Relaxed structures from a DFT study of interstitial F at the 1/2⟨111⟩ edge dislocation in Mo (Im-3m)

They can include metastable forms and reference structures, such as a clean host or a free molecule. Learned potentials proposed many of the starting structures, and made any amorphous part.

The defect in the perfect supercell (FMo216), relaxed in PBEsol with the first 30 atoms held:
217
Lattice="21.6841 0 0 10.8421 19.9182 3.8332 0 0 7.6665" pbc="T T T"
Mo 11.746 0 2.556
Mo 11.746 4.426 2.556
Mo 11.746 8.853 2.556
Mo 17.167 13.279 2.556
Mo 28.009 13.279 2.556
Mo 10.842 11.066 3.833
Mo 13.553 11.066 3.833
Mo 21.684 15.492 3.833
Mo 24.395 15.492 3.833
Mo 12.649 8.853 5.111
Mo 7.228 13.279 5.111
Mo 18.07 13.279 5.111
Mo 23.491 17.705 5.111
Mo 11.746 2.213 6.389
Mo 11.746 6.639 6.389
Mo 9.035 11.066 6.389
Mo 11.746 11.066 6.389
Mo 14.456 11.066 6.389
Mo 19.877 15.492 6.389
Mo 22.588 15.492 6.389
Mo 25.298 15.492 6.389
Mo 10.842 8.853 7.667
Mo 16.263 13.279 7.667
Mo 27.105 13.279 7.667
Mo 21.684 17.705 7.667
Mo 9.939 11.066 8.944
Mo 12.649 11.066 8.944
Mo 20.781 15.492 8.944
Mo 23.491 15.492 8.944
Mo 22.588 17.705 10.222
Mo 10.845 -0.001 0
Mo 4.568 2.205 1.24
Mo 1.805 2.201 1.315
Mo 7.245 2.211 1.276
Mo 9.948 2.213 1.274
Mo 12.647 2.214 1.28
Mo 15.345 2.213 1.278
Mo 18.039 2.214 1.272
Mo 20.713 2.206 1.294
Mo 4.524 6.647 1.282
Mo 15.353 6.644 1.279
Mo 19.849 4.452 2.547
Mo 22.563 4.472 2.525
Mo 25.305 8.875 2.547
Mo 3.622 4.444 2.552
Mo 6.339 4.431 2.553
Mo 9.043 4.43 2.553
Mo 14.447 4.433 2.554
Mo 17.15 4.431 2.558
Mo 6.331 8.859 2.556
Mo 9.038 8.856 2.556
Mo 14.452 8.855 2.554
Mo 17.161 8.859 2.556
Mo 19.869 8.865 2.555
Mo 22.587 8.869 2.554
Mo 9.034 13.276 2.556
Mo 11.745 13.274 2.557
Mo 14.457 13.276 2.556
Mo 19.876 13.282 2.556
Mo 25.299 13.282 2.557
Mo 2.942 2.131 3.707
Mo 21.463 2.125 3.7
Mo 5.473 2.204 3.825
Mo 8.158 2.212 3.832
Mo 10.841 2.214 3.833
Mo 13.551 2.213 3.836
Mo 16.237 2.216 3.835
Mo 18.919 2.209 3.836
Mo 8.139 6.644 3.832
Mo 10.843 6.642 3.832
Mo 13.55 6.643 3.834
Mo 16.254 6.647 3.832
Mo 5.431 6.65 3.836
Mo 18.961 6.653 3.829
Mo 21.665 6.669 3.82
Mo 24.408 6.687 3.826
Mo 8.133 11.068 3.835
Mo 16.261 11.069 3.832
Mo 18.97 11.071 3.833
Mo 21.68 11.076 3.832
Mo 24.396 11.078 3.833
Mo 27.112 11.075 3.836
Mo 10.841 15.483 3.836
Mo 13.552 15.48 3.837
Mo 16.265 15.488 3.835
Mo 18.978 15.488 3.835
Mo 27.1 15.49 3.833
Mo 29.809 15.482 3.833
Mo 13.572 19.89 3.843
Mo 16.279 19.902 3.834
Mo 18.985 19.913 3.833
Mo 24.39 19.916 3.835
Mo 27.091 19.913 3.833
Mo 29.797 19.91 3.837
Mo 10.823 19.881 3.868
F 23.043 2.766 4.8
Mo 12.646 0 5.111
Mo 4.544 4.434 5.111
Mo 7.236 4.429 5.107
Mo 9.944 4.433 5.112
Mo 12.647 4.427 5.111
Mo 15.35 4.431 5.114
Mo 18.051 4.441 5.11
Mo 20.728 4.464 5.112
Mo 23.568 4.695 5.149
Mo 7.233 8.855 5.112
Mo 9.941 8.855 5.111
Mo 15.355 8.857 5.112
Mo 18.064 8.86 5.11
Mo 20.775 8.867 5.112
Mo 23.491 8.88 5.11
Mo 26.207 8.868 5.108
Mo 9.939 13.276 5.112
Mo 12.65 13.276 5.112
Mo 15.361 13.276 5.114
Mo 20.781 13.281 5.11
Mo 23.491 13.284 5.111
Mo 26.203 13.28 5.112
Mo 9.929 17.679 5.12
Mo 12.65 17.692 5.121
Mo 15.371 17.681 5.11
Mo 18.079 17.696 5.109
Mo 20.788 17.701 5.11
Mo 26.195 17.701 5.114
Mo 28.896 17.689 5.108
Mo 3.663 2.193 6.416
Mo 6.348 2.209 6.385
Mo 9.041 2.213 6.388
Mo 14.446 2.214 6.395
Mo 17.151 2.213 6.388
Mo 19.844 2.214 6.38
Mo 6.335 6.649 6.389
Mo 9.041 6.642 6.388
Mo 14.451 6.644 6.389
Mo 17.156 6.647 6.389
Mo 3.648 6.691 6.411
Mo 19.863 6.655 6.385
Mo 22.581 6.685 6.399
Mo 6.326 11.069 6.391
Mo 17.164 11.067 6.389
Mo 19.872 11.076 6.388
Mo 22.586 11.078 6.39
Mo 25.3 11.075 6.391
Mo 9.031 15.487 6.388
Mo 11.747 15.48 6.395
Mo 14.457 15.483 6.391
Mo 17.173 15.484 6.391
Mo 28.005 15.488 6.391
Mo 11.748 19.893 6.405
Mo 14.488 19.885 6.38
Mo 17.192 19.904 6.386
Mo 19.888 19.914 6.386
Mo 25.289 19.913 6.389
Mo 27.99 19.913 6.392
Mo 30.674 19.868 6.374
Mo 22.512 2.119 6.644
Mo 2.722 4.425 7.677
Mo 5.431 4.439 7.667
Mo 8.138 4.43 7.665
Mo 10.844 4.428 7.667
Mo 13.547 4.429 7.667
Mo 16.251 4.433 7.666
Mo 18.956 4.431 7.672
Mo 21.675 4.449 7.665
Mo 5.435 8.868 7.669
Mo 8.137 8.855 7.667
Mo 13.55 8.855 7.667
Mo 16.259 8.858 7.665
Mo 18.968 8.861 7.667
Mo 21.675 8.875 7.67
Mo 24.395 8.868 7.668
Mo 8.13 13.276 7.668
Mo 10.841 13.276 7.667
Mo 13.554 13.273 7.669
Mo 18.974 13.278 7.667
Mo 21.682 13.284 7.665
Mo 24.397 13.281 7.667
Mo 10.83 17.689 7.67
Mo 13.559 17.688 7.673
Mo 16.272 17.692 7.667
Mo 18.983 17.699 7.665
Mo 24.392 17.703 7.668
Mo 27.098 17.7 7.668
Mo 29.804 17.693 7.676
Mo 7.234 6.647 8.944
Mo 9.943 6.643 8.944
Mo 12.646 6.642 8.943
Mo 18.058 6.65 8.941
Mo 20.771 6.656 8.939
Mo 23.49 6.659 8.94
Mo 7.231 11.069 8.945
Mo 15.358 11.066 8.945
Mo 18.067 11.07 8.943
Mo 20.779 11.074 8.942
Mo 23.49 11.082 8.944
Mo 26.203 11.069 8.947
Mo 9.937 15.484 8.948
Mo 12.65 15.484 8.946
Mo 15.363 15.484 8.947
Mo 18.073 15.488 8.946
Mo 26.198 15.49 8.945
Mo 28.91 15.488 8.945
Mo 18.084 19.911 8.943
Mo 20.789 19.914 8.945
Mo 26.192 19.913 8.949
Mo 28.892 19.907 8.942
Mo 12.661 19.855 8.967
Mo 15.388 19.89 8.961
Mo 31.609 19.897 8.962
Mo 22.587 13.282 10.221
Mo 11.749 17.688 10.227
Mo 14.466 17.692 10.229
Mo 17.182 17.692 10.221
Mo 19.883 17.702 10.222
Mo 25.293 17.702 10.221
Mo 28 17.698 10.226
Mo 30.713 17.698 10.227

The defect in the perfect supercell (FMo216), relaxed in PBEsol with the first 28 atoms held:
217
Lattice="21.6841 0 0 10.8421 19.9182 3.8332 0 0 7.6665" pbc="T T T"
Mo 11.746 0 2.556
Mo 11.746 4.426 2.556
Mo 11.746 8.853 2.556
Mo 17.167 13.279 2.556
Mo 28.009 13.279 2.556
Mo 10.842 11.066 3.833
Mo 13.553 11.066 3.833
Mo 21.684 15.492 3.833
Mo 24.395 15.492 3.833
Mo 12.649 8.853 5.111
Mo 18.07 13.279 5.111
Mo 23.491 17.705 5.111
Mo 11.746 2.213 6.389
Mo 11.746 6.639 6.389
Mo 9.035 11.066 6.389
Mo 11.746 11.066 6.389
Mo 14.456 11.066 6.389
Mo 19.877 15.492 6.389
Mo 22.588 15.492 6.389
Mo 25.298 15.492 6.389
Mo 10.842 8.853 7.667
Mo 27.105 13.279 7.667
Mo 21.684 17.705 7.667
Mo 9.939 11.066 8.944
Mo 12.649 11.066 8.944
Mo 20.781 15.492 8.944
Mo 23.491 15.492 8.944
Mo 22.588 17.705 10.222
Mo 1.842 2.195 1.298
Mo 4.537 2.207 1.274
Mo 7.242 2.212 1.274
Mo 9.944 2.212 1.278
Mo 12.648 2.212 1.278
Mo 15.35 2.21 1.281
Mo 18.054 2.208 1.282
Mo 20.752 2.195 1.264
Mo 12.648 6.641 1.278
Mo 15.351 6.644 1.28
Mo 20.771 6.656 1.282
Mo 3.642 4.428 2.53
Mo 9.047 4.428 2.549
Mo 19.857 4.429 2.55
Mo 22.596 4.452 2.513
Mo 25.311 8.875 2.544
Mo 6.343 4.428 2.553
Mo 14.449 4.428 2.557
Mo 17.149 4.431 2.559
Mo 6.335 8.861 2.552
Mo 9.042 8.857 2.554
Mo 14.452 8.855 2.556
Mo 17.151 8.869 2.553
Mo 19.877 8.864 2.552
Mo 22.59 8.861 2.554
Mo 9.037 13.275 2.555
Mo 11.747 13.275 2.557
Mo 14.457 13.276 2.555
Mo 22.588 13.282 2.556
Mo 21.612 2.044 3.658
Mo 2.768 2.195 3.82
Mo 5.444 2.208 3.828
Mo 8.142 2.21 3.83
Mo 10.845 2.214 3.835
Mo 13.548 2.208 3.834
Mo 16.253 2.213 3.837
Mo 18.95 2.209 3.843
Mo 8.145 6.645 3.83
Mo 10.847 6.641 3.832
Mo 13.545 6.645 3.832
Mo 16.249 6.646 3.837
Mo 5.447 6.654 3.825
Mo 18.931 6.688 3.811
Mo 21.694 6.66 3.826
Mo 24.428 6.678 3.814
Mo 8.134 11.068 3.833
Mo 16.262 11.069 3.832
Mo 18.973 11.071 3.833
Mo 21.687 11.073 3.832
Mo 24.397 11.074 3.832
Mo 27.113 11.076 3.833
Mo 10.841 15.477 3.833
Mo 13.556 15.483 3.837
Mo 16.268 15.487 3.834
Mo 18.977 15.49 3.835
Mo 27.102 15.489 3.831
Mo 29.81 15.481 3.831
Mo 16.278 19.912 3.831
Mo 18.981 19.915 3.834
Mo 21.686 19.916 3.833
Mo 24.391 19.915 3.835
Mo 27.096 19.912 3.834
Mo 29.8 19.905 3.833
Mo 10.836 19.87 3.85
Mo 13.593 19.863 3.86
Mo 12.648 -0.002 5.111
F 22.145 3.338 5.134
Mo 4.572 4.445 5.106
Mo 7.257 4.427 5.105
Mo 9.941 4.427 5.109
Mo 12.651 4.426 5.111
Mo 15.336 4.427 5.116
Mo 18.022 4.444 5.117
Mo 20.561 4.6 5.101
Mo 23.718 4.612 5.099
Mo 7.238 8.86 5.109
Mo 9.941 8.855 5.111
Mo 15.352 8.86 5.112
Mo 18.063 8.864 5.112
Mo 20.777 8.865 5.109
Mo 23.498 8.867 5.11
Mo 26.212 8.865 5.105
Mo 7.23 13.282 5.112
Mo 9.938 13.274 5.112
Mo 12.652 13.274 5.112
Mo 15.36 13.278 5.112
Mo 20.78 13.281 5.111
Mo 23.492 13.283 5.111
Mo 26.203 13.28 5.112
Mo 9.93 17.677 5.116
Mo 12.658 17.679 5.112
Mo 15.375 17.687 5.118
Mo 18.077 17.701 5.111
Mo 20.785 17.702 5.112
Mo 26.197 17.702 5.113
Mo 28.898 17.688 5.107
Mo 3.644 2.212 6.378
Mo 6.336 2.213 6.387
Mo 9.044 2.208 6.389
Mo 14.45 2.21 6.393
Mo 17.149 2.206 6.394
Mo 19.824 2.189 6.405
Mo 6.344 6.647 6.383
Mo 9.046 6.645 6.387
Mo 14.447 6.644 6.39
Mo 3.66 6.689 6.405
Mo 17.145 6.653 6.393
Mo 19.848 6.675 6.398
Mo 22.587 6.657 6.388
Mo 6.327 11.069 6.388
Mo 17.163 11.073 6.389
Mo 19.877 11.072 6.388
Mo 22.587 11.073 6.388
Mo 25.3 11.074 6.388
Mo 9.035 15.487 6.388
Mo 11.748 15.475 6.393
Mo 14.463 15.481 6.392
Mo 17.171 15.488 6.392
Mo 28.006 15.487 6.39
Mo 11.751 19.875 6.381
Mo 14.475 19.906 6.393
Mo 17.178 19.912 6.39
Mo 19.883 19.915 6.387
Mo 25.293 19.915 6.39
Mo 27.997 19.911 6.393
Mo 30.684 19.867 6.37
Mo 22.66 2.021 6.581
Mo 2.726 4.423 7.672
Mo 5.442 4.433 7.66
Mo 8.143 4.428 7.664
Mo 10.848 4.426 7.664
Mo 13.546 4.427 7.671
Mo 16.249 4.428 7.669
Mo 18.952 4.425 7.687
Mo 21.674 4.449 7.716
Mo 5.439 8.87 7.666
Mo 8.138 8.856 7.665
Mo 13.548 8.855 7.668
Mo 16.256 8.861 7.668
Mo 18.965 8.872 7.676
Mo 21.683 8.859 7.663
Mo 24.4 8.864 7.665
Mo 8.131 13.275 7.667
Mo 10.843 13.276 7.666
Mo 13.554 13.273 7.669
Mo 16.266 13.277 7.668
Mo 18.974 13.281 7.667
Mo 21.684 13.282 7.665
Mo 24.396 13.281 7.668
Mo 10.841 17.686 7.669
Mo 13.559 17.692 7.669
Mo 16.272 17.698 7.668
Mo 18.979 17.702 7.668
Mo 24.392 17.703 7.668
Mo 27.098 17.699 7.665
Mo 29.806 17.692 7.673
Mo 4.532 6.649 8.94
Mo 7.24 6.645 8.941
Mo 9.943 6.641 8.942
Mo 18.059 6.65 8.945
Mo 23.507 6.658 8.933
Mo 7.233 11.07 8.944
Mo 15.357 11.068 8.945
Mo 18.07 11.07 8.942
Mo 20.784 11.074 8.944
Mo 23.49 11.075 8.941
Mo 26.204 11.07 8.945
Mo 9.937 15.482 8.946
Mo 12.652 15.482 8.945
Mo 15.364 15.485 8.946
Mo 18.074 15.489 8.945
Mo 26.2 15.49 8.945
Mo 28.91 15.486 8.943
Mo 12.661 19.892 8.945
Mo 18.079 19.914 8.943
Mo 20.784 19.916 8.944
Mo 26.194 19.914 8.948
Mo 28.899 19.902 8.938
Mo 15.376 19.901 8.956
Mo 31.613 19.894 8.953
Mo 19.878 13.28 10.221
Mo 25.299 13.282 10.221
Mo 11.751 17.685 10.223
Mo 14.467 17.692 10.221
Mo 17.176 17.696 10.226
Mo 19.881 17.703 10.222
Mo 25.295 17.702 10.221
Mo 28.002 17.698 10.223
Mo 30.716 17.694 10.223
